Relaxed surfaces of SrBaMn2O6 (P63/mmc)

Miller indices refer to the conventional cell with roughly a = 5.5 Å, c = 9.2 Å. A slab's termination, or an adsorbate's site, needn't be the most stable one. Unless it was free, the lattice is the bulk crystal's, which may come from another functional.

A (10-10) slab (6 Ba, 12 Mn, 36 O and 6 Sr atoms), relaxed in r2SCAN+U with the first 24 atoms held:
60
Lattice="5.5457 0 0 0 9.1996 0 0 0 30.2081" pbc="T T F"
O 0 0 12.703
Sr 2.773 0 12.703
O 0 4.6 12.703
Sr 2.773 4.6 12.703
O 1.237 6.9 13.589
O 4.309 6.9 13.589
Ba 0 2.3 14.304
Mn 0 5.639 14.304
Mn 0 8.161 14.304
O 2.773 2.3 14.476
O 1.386 0 15.104
O 4.159 0 15.104
O 1.386 4.6 15.104
O 4.159 4.6 15.104
O 0 6.9 15.732
Mn 2.773 1.039 15.904
Mn 2.773 3.561 15.904
Ba 2.773 6.9 15.904
O 1.536 2.3 16.619
O 4.01 2.3 16.619
Sr 0 0 17.505
O 2.773 0 17.505
Sr 0 4.6 17.505
O 2.773 4.6 17.505
O 2.773 4.538 7.997
Sr 0 5.051 8.2
O 1.553 6.867 8.862
O 3.992 6.867 8.862
Mn 2.773 5.565 9.449
Ba 2.773 2.294 9.476
O 0 2.323 9.637
Mn 2.773 8.036 9.7
O 1.45 0.009 10.299
O 4.096 0.009 10.299
O 1.377 4.581 10.327
O 4.169 4.581 10.327
Mn 0 1.017 11.034
Mn 0 3.541 11.104
Ba 0 6.938 11.144
O 2.773 6.917 11.079
O 1.245 2.272 11.774
O 4.301 2.272 11.774
O 1.528 6.871 18.434
O 4.017 6.871 18.434
O 0 2.317 19.129
Ba 2.773 2.338 19.064
Mn 2.773 8.141 19.105
Mn 2.773 5.617 19.174
O 1.323 4.608 19.909
O 4.223 4.608 19.909
O 1.396 9.181 19.881
O 4.15 9.181 19.881
Mn 0 3.436 20.508
O 2.773 6.923 20.571
Ba 0 6.894 20.732
Mn 0 0.965 20.759
O 1.22 2.268 21.347
O 4.326 2.268 21.347
Sr 2.773 0.451 22.008
O 0 9.138 22.211

A (10-10) slab (6 Ba, 12 Mn, 36 O and 6 Sr atoms, net moment 2 μB), relaxed in r2SCAN+U with the first 20 atoms held:
60
Lattice="5.5457 0 0 0 9.1996 0 0 0 29.3214" pbc="T T F"
O 0 0 12.703
Sr 2.773 0 12.703
O 0 4.6 12.703
Sr 2.773 4.6 12.703
O 1.237 6.9 13.589
O 4.309 6.9 13.589
Ba 0 2.3 14.304
Mn 0 5.639 14.304
Mn 0 8.161 14.304
O 2.773 2.3 14.476
O 1.386 0 15.104
O 4.159 0 15.104
O 1.386 4.6 15.104
O 4.159 4.6 15.104
O 0 6.9 15.732
Mn 2.773 1.039 15.904
Mn 2.773 3.561 15.904
Ba 2.773 6.9 15.904
O 1.536 2.3 16.619
O 4.01 2.3 16.619
O 2.773 0.057 8.009
O 2.773 4.543 8.009
Sr 0 4.918 8.214
Sr 0 8.88 8.214
O 1.493 6.9 8.749
O 4.052 6.9 8.749
Ba 2.773 2.3 9.445
Mn 2.773 5.635 9.455
Mn 2.773 8.165 9.454
O 0 2.299 9.605
O 1.367 4.612 10.316
O 4.179 4.612 10.316
O 1.367 9.187 10.316
O 4.179 9.187 10.316
O 2.773 6.899 10.945
Mn 0 1.04 11.096
Mn 0 3.56 11.096
Ba 0 6.9 11.178
O 1.244 2.3 11.786
O 4.301 2.3 11.786
Sr 0 9.141 17.439
O 2.773 0.009 17.53
Sr 0 4.642 17.457
O 2.773 4.593 17.496
O 1.526 6.896 18.416
O 4.02 6.896 18.416
O 0 2.068 18.999
Ba 2.773 2.283 19.133
Mn 2.773 5.614 19.131
Mn 2.773 8.131 19.148
O 1.34 4.617 19.827
O 4.206 4.617 19.827
O 1.334 9.103 19.937
O 4.211 9.103 19.937
Mn 0 1.039 20.427
O 2.773 6.865 20.53
Mn 0 3.586 20.595
Ba 0 6.874 20.697
O 1.073 2.244 21.402
O 4.472 2.244 21.402

A (10-11) slab (6 Ba, 12 Mn, 36 O and 6 Sr atoms), relaxed in r2SCAN+U with the first 24 atoms held:
60
Lattice="5.5457 0 0 2.7728 10.3778 0 0 0 28.5723" pbc="T T F"
Sr 2.773 1.855 12.157
O 5.546 1.855 12.157
O 4.159 7.044 12.157
O 6.932 7.044 12.157
Ba 2.773 9.453 12.512
O 5.546 9.373 12.665
Mn 5.546 7.594 13.348
O 1.237 3.483 14.008
O 4.309 3.483 14.008
Mn 5.546 2.035 14.057
O 1.386 0.744 14.286
O 4.159 0.744 14.286
Sr 2.773 5.933 14.286
O 5.546 5.933 14.286
Mn 5.546 9.83 14.515
O 4.309 8.382 14.565
O 6.783 8.382 14.565
Mn 5.546 4.271 15.225
O 5.546 2.492 15.907
Ba 2.773 2.412 16.06
O 1.386 4.821 16.415
O 4.159 4.821 16.415
Sr 2.773 10.01 16.415
O 5.546 10.01 16.415
Ba 2.685 1.197 8.27
O 6.556 9.23 8.289
O 5.384 1.075 8.387
Mn 7.941 9.77 9.229
O 1.535 5.679 9.811
O 3.966 5.67 9.799
O 1.434 2.914 9.965
O 4.06 2.943 9.977
Mn 2.756 4.254 9.975
Sr 5.515 7.734 9.951
O 2.806 8.138 10.024
O 1.164 0.223 10.231
Mn 5.539 1.695 10.199
O 4.205 0.335 10.423
Mn 2.756 6.523 10.948
O 2.756 4.679 11.721
Ba 5.531 4.596 11.793
Ba 5.532 7.237 16.719
O 2.753 7.104 16.908
Mn 2.749 5.39 17.641
O 1.44 1.185 18.158
O 3.976 1.266 18.342
Mn 5.55 10.2 18.327
O 2.803 3.677 18.544
Sr 5.485 3.821 18.45
O 4.151 8.887 18.521
O 6.904 8.912 18.576
Mn 2.762 7.6 18.85
O 4.019 6.147 18.854
O 7.036 6.156 18.851
Mn 2.421 2.082 19.38
O 2.642 0.309 20.184
Ba 5.471 0.193 20.344
O 1.076 2.621 20.344
Sr 5.5 7.587 20.255
O 2.792 7.922 20.622

A (10-12) slab (8 Ba, 16 Mn, 48 O and 8 Sr atoms), relaxed in r2SCAN+U with the first 30 atoms held:
80
Lattice="5.5457 0 0 0 13.3002 0 0 0 29.0878" pbc="T T F"
Ba 0 10.266 12.329
O 2.773 10.142 12.449
Mn 2.773 8.238 12.526
Sr 0 6.363 12.883
O 2.773 6.363 12.883
O 0 13.013 12.883
Sr 2.773 13.013 12.883
Mn 2.773 4.489 13.24
O 2.773 2.585 13.317
Ba 0 2.46 13.437
O 1.536 8.594 13.931
O 4.01 8.594 13.931
Mn 2.773 9.982 14.347
O 1.386 4.629 14.544
O 4.159 4.629 14.544
O 1.386 11.279 14.544
O 4.159 11.279 14.544
Mn 0 12.576 14.74
O 1.237 0.664 15.157
O 4.309 0.664 15.157
Ba 2.773 6.798 15.651
Mn 0 4.769 15.848
O 0 6.673 15.771
O 0 2.895 16.205
Sr 2.773 2.895 16.205
Sr 0 9.545 16.205
O 2.773 9.545 16.205
Mn 0 1.02 16.562
O 0 12.416 16.639
Ba 2.773 12.292 16.759
O 5.522 4.74 7.653
Mn 5.523 6.333 8.145
O 3.838 11.446 8.224
O 1.227 7.64 8.521
O 4.276 7.641 8.521
Ba 2.698 0.468 8.95
O 5.405 0.256 9.081
Mn 5.183 11.662 9.304
Sr 2.73 9.575 9.395
O 2.771 3.165 9.592
O 0.029 9.847 9.594
Sr 5.515 3.332 9.827
Mn 5.522 8.013 9.906
O 5.521 6.01 9.953
Ba 2.751 5.875 10.069
O 1.191 12.095 10.53
O 4.213 12.126 10.747
Mn 0.006 0.164 11.004
O 1.373 1.452 11.155
O 4.149 1.467 11.2
O 1.363 8.045 11.223
O 4.136 8.08 11.193
Mn 2.77 2.753 11.368
O 1.52 4.16 11.825
O 4.011 4.158 11.818
O 1.238 5.1 17.269
O 4.293 5.098 17.263
Mn 5.543 6.505 17.719
O 1.364 1.178 17.895
O 4.136 1.212 17.865
O 1.376 7.791 17.888
O 4.146 7.806 17.933
Mn 2.779 9.094 18.084
O 1.44 10.433 18.341
O 3.964 10.463 18.558
Ba 5.523 3.383 19.018
O 2.749 3.248 19.134
Mn 2.75 1.245 19.182
Sr 2.742 5.926 19.26
O 5.544 6.093 19.496
O 2.801 12.712 19.493
Sr 5.503 12.983 19.693
Mn 2.41 10.896 19.784
O 2.632 9.002 20.007
Ba 5.471 8.79 20.138
O 1.503 1.618 20.567
O 4 1.618 20.567
Mn 2.75 2.925 20.943
O 1.065 11.112 20.864
O 2.751 4.518 21.434

A (11-20) slab (8 Ba, 16 Mn, 48 O and 8 Sr atoms), relaxed in r2SCAN+U with the first 32 atoms held:
80
Lattice="9.1996 0 0 0 9.6054 0 0 0 26.8913" pbc="T T F"
Sr 0 0 12.059
Sr 4.6 0 12.059
O 2.3 1.773 12.059
Mn 1.039 3.202 12.059
Mn 3.561 3.202 12.059
Ba 6.9 3.202 12.059
O 0 4.803 12.059
O 4.6 4.803 12.059
Ba 2.3 6.404 12.059
Mn 5.639 6.404 12.059
Mn 8.161 6.404 12.059
O 6.9 7.832 12.059
O 2.3 3.916 13.296
O 6.9 5.689 13.296
O 0 2.401 13.446
O 4.6 2.401 13.446
O 0 7.204 13.446
O 4.6 7.204 13.446
O 6.9 0.887 13.595
O 2.3 8.719 13.595
O 0 0 14.832
O 4.6 0 14.832
Ba 2.3 1.601 14.832
Mn 5.639 1.601 14.832
Mn 8.161 1.601 14.832
O 6.9 3.029 14.832
Sr 0 4.803 14.832
Sr 4.6 4.803 14.832
O 2.3 6.576 14.832
Mn 1.039 8.004 14.832
Mn 3.561 8.004 14.832
Ba 6.9 8.004 14.832
O 6.899 0.91 8.154
O 4.504 2.62 8.165
O 9.104 6.985 8.165
O 2.299 8.696 8.154
Ba 2.334 1.506 9.177
Mn 5.57 1.685 9.186
Mn 0.97 7.92 9.186
Ba 6.934 8.1 9.177
O 9.198 0.015 9.343
O 6.952 3.03 9.341
O 2.352 6.576 9.341
O 4.599 9.59 9.343
Mn 8.051 1.492 9.45
Mn 3.452 8.113 9.45
Sr 4.528 4.665 9.51
Sr 9.128 4.941 9.51
O 0.075 2.47 10.554
O 4.675 7.135 10.554
O 6.984 0.808 10.683
O 2.384 8.797 10.683
O 4.608 2.38 10.759
O 2.316 3.914 10.781
O 6.916 5.691 10.781
O 0.008 7.225 10.759
O 6.916 0.889 16.11
O 0.008 2.422 16.132
O 4.608 7.183 16.132
O 2.316 8.717 16.11
O 2.384 3.995 16.208
O 6.984 5.611 16.208
O 4.675 2.333 16.337
O 0.075 7.273 16.337
Sr 9.128 0.138 17.381
Mn 3.452 3.31 17.442
Mn 8.051 6.295 17.442
Sr 4.528 9.467 17.381
O 4.599 4.787 17.549
O 9.198 4.818 17.549
O 2.352 1.773 17.551
O 6.952 7.832 17.551
Mn 0.97 3.118 17.705
Ba 6.934 3.297 17.714
Ba 2.334 6.308 17.714
Mn 5.57 6.488 17.705
O 9.104 2.183 18.727
O 2.299 3.893 18.738
O 6.899 5.712 18.738
O 4.504 7.423 18.727
